Relaxed crystal structures

Cu2MoO4 (I41/amd), relaxed in r2SCAN+U:
{"group": "I4_1/amd", "origin": 2, "cell": {"a": 6.485, "c": 9.787}, "sites": [["Cu", "8e", 0, 0.25, 0.2413], ["Mo", "4a", 0, 0.75, 0.125], ["O", "16h", 0, 0.9672, 0.2348]]}
